Relaxed structures: Zr2GeAsTe2

In Zr2GeAsTe2, every Ge atom was replaced by Si, Sn or Pb. Each began in the structure of Zr2GeAsTe2, and the atoms and the lattice relaxed within its symmetry.

Zr2GeAsTe2 (P-4m2), relaxed in rVV10 (our DFT code):
{"group": "P-4m2", "cell": {"a": 3.958, "c": 8.824}, "sites": [["As", "1b", 0.5, 0.5, 0], ["Ge", "1a", 0, 0, 0], ["Te", "2g", 0, 0.5, 0.6267], ["Zr", "2g", 0, 0.5, 0.2401]]}

Zr2GeAsTe2 (P-4m2), relaxed in vdW-DF3-opt1 (Quantum ESPRESSO):
{"group": "P-4m2", "cell": {"a": 3.895, "c": 8.585}, "sites": [["As", "1b", 0.5, 0.5, 0], ["Ge", "1a", 0, 0, 0], ["Te", "2g", 0, 0.5, 0.6232], ["Zr", "2g", 0, 0.5, 0.2426]]}

Zr2GeAsTe2 (P-4m2), relaxed in r2SCAN+rVV10+SOC (our DFT code):
{"group": "P-4m2", "cell": {"a": 3.894, "c": 8.696}, "sites": [["As", "1b", 0.5, 0.5, 0], ["Ge", "1a", 0, 0, 0], ["Te", "2g", 0, 0.5, 0.6267], ["Zr", "2g", 0, 0.5, 0.2392]]}

Zr2GeAsTe2 (P-4m2), relaxed in HSE06+D3(BJ) (our DFT code):
{"group": "P-4m2", "cell": {"a": 3.834, "c": 8.396}, "sites": [["As", "1b", 0.5, 0.5, 0], ["Ge", "1a", 0, 0, 0], ["Te", "2g", 0, 0.5, 0.6218], ["Zr", "2g", 0, 0.5, 0.2433]]}

Zr2GeAsTe2 (P-4m2), relaxed in LDA (CP2K):
{"group": "P-4m2", "cell": {"a": 3.849, "c": 8.516}, "sites": [["As", "1b", 0.5, 0.5, 0], ["Ge", "1a", 0, 0, 0], ["Te", "2g", 0, 0.5, 0.6243], ["Zr", "2g", 0, 0.5, 0.2418]]}

Zr2SiAsTe2 (P-4m2), relaxed in r2SCAN+D3(BJ) (our DFT code):
{"group": "P-4m2", "cell": {"a": 3.727, "c": 9.96}, "sites": [["As", "1b", 0.5, 0.5, 0], ["Si", "1a", 0, 0, 0], ["Te", "2g", 0, 0.5, 0.6546], ["Zr", "2g", 0, 0.5, 0.208]]}

Zr2SiAsTe2 (P-4m2), relaxed in rVV10 (our DFT code):
{"group": "P-4m2", "cell": {"a": 3.788, "c": 10.075}, "sites": [["As", "1b", 0.5, 0.5, 0], ["Si", "1a", 0, 0, 0], ["Te", "2g", 0, 0.5, 0.6537], ["Zr", "2g", 0, 0.5, 0.2081]]}

Zr2SiAsTe2 (P-4m2), relaxed in HSE06+D3(BJ) (our DFT code):
{"group": "P-4m2", "cell": {"a": 3.685, "c": 9.297}, "sites": [["As", "1b", 0.5, 0.5, 0], ["Si", "1a", 0, 0, 0], ["Te", "2g", 0, 0.5, 0.6397], ["Zr", "2g", 0, 0.5, 0.2203]]}

Zr2SnAsTe2 (P-4m2), relaxed in rVV10 (our DFT code):
{"group": "P-4m2", "cell": {"a": 4.088, "c": 8.742}, "sites": [["As", "1b", 0.5, 0.5, 0], ["Sn", "1a", 0, 0, 0], ["Te", "2g", 0, 0.5, 0.6233], ["Zr", "2g", 0, 0.5, 0.2542]]}

Zr2SnAsTe2 (P-4m2), relaxed in HSE06+D3(BJ) (our DFT code):
{"group": "P-4m2", "cell": {"a": 3.953, "c": 8.386}, "sites": [["As", "1b", 0.5, 0.5, 0], ["Sn", "1a", 0, 0, 0], ["Te", "2g", 0, 0.5, 0.6214], ["Zr", "2g", 0, 0.5, 0.2551]]}

Zr2PbAsTe2 (P-4m2), relaxed in rVV10 (our DFT code):
{"group": "P-4m2", "cell": {"a": 4.156, "c": 8.7}, "sites": [["As", "1b", 0.5, 0.5, 0], ["Pb", "1a", 0, 0, 0], ["Te", "2g", 0, 0.5, 0.6227], ["Zr", "2g", 0, 0.5, 0.2605]]}

Zr2PbAsTe2 (P-4m2), relaxed in vdW-DF3-opt1 (Quantum ESPRESSO):
{"group": "P-4m2", "cell": {"a": 4.074, "c": 8.547}, "sites": [["As", "1b", 0.5, 0.5, 0], ["Pb", "1a", 0, 0, 0], ["Te", "2g", 0, 0.5, 0.6216], ["Zr", "2g", 0, 0.5, 0.2601]]}

Zr2PbAsTe2 (P-4m2), relaxed in r2SCAN+rVV10+SOC (our DFT code):
{"group": "P-4m2", "cell": {"a": 4.087, "c": 8.546}, "sites": [["As", "1b", 0.5, 0.5, 0], ["Pb", "1a", 0, 0, 0], ["Te", "2g", 0, 0.5, 0.6226], ["Zr", "2g", 0, 0.5, 0.2583]]}

Zr2PbAsTe2 (P-4m2), relaxed in HSE06+D3(BJ) (our DFT code):
{"group": "P-4m2", "cell": {"a": 4.005, "c": 8.385}, "sites": [["As", "1b", 0.5, 0.5, 0], ["Pb", "1a", 0, 0, 0], ["Te", "2g", 0, 0.5, 0.6211], ["Zr", "2g", 0, 0.5, 0.2601]]}

Zr2PbAsTe2 (P-4m2), relaxed in LDA (CP2K):
{"group": "P-4m2", "cell": {"a": 4.012, "c": 8.47}, "sites": [["As", "1b", 0.5, 0.5, 0], ["Pb", "1a", 0, 0, 0], ["Te", "2g", 0, 0.5, 0.622], ["Zr", "2g", 0, 0.5, 0.2581]]}

Zr2SiAsTe2 (P-4m2), held on the lattice of Zr2GeAsTe2, relaxed in r2SCAN+D3(BJ) (our DFT code):
{"group": "P-4m2", "cell": {"a": 3.889, "c": 8.64}, "sites": [["As", "1b", 0.5, 0.5, 0], ["Si", "1a", 0, 0, 0], ["Te", "2g", 0, 0.5, 0.6276], ["Zr", "2g", 0, 0.5, 0.2368]]}

Zr2SiAsTe2 (P-4m2), held on the lattice of Zr2GeAsTe2, relaxed in rVV10 (our DFT code):
{"group": "P-4m2", "cell": {"a": 3.958, "c": 8.824}, "sites": [["As", "1b", 0.5, 0.5, 0], ["Si", "1a", 0, 0, 0], ["Te", "2g", 0, 0.5, 0.6296], ["Zr", "2g", 0, 0.5, 0.2348]]}

Zr2SiAsTe2 (P-4m2), held on the lattice of Zr2GeAsTe2, relaxed in HSE06+D3(BJ) (our DFT code):
{"group": "P-4m2", "cell": {"a": 3.834, "c": 8.397}, "sites": [["As", "1b", 0.5, 0.5, 0], ["Si", "1a", 0, 0, 0], ["Te", "2g", 0, 0.5, 0.6229], ["Zr", "2g", 0, 0.5, 0.2405]]}
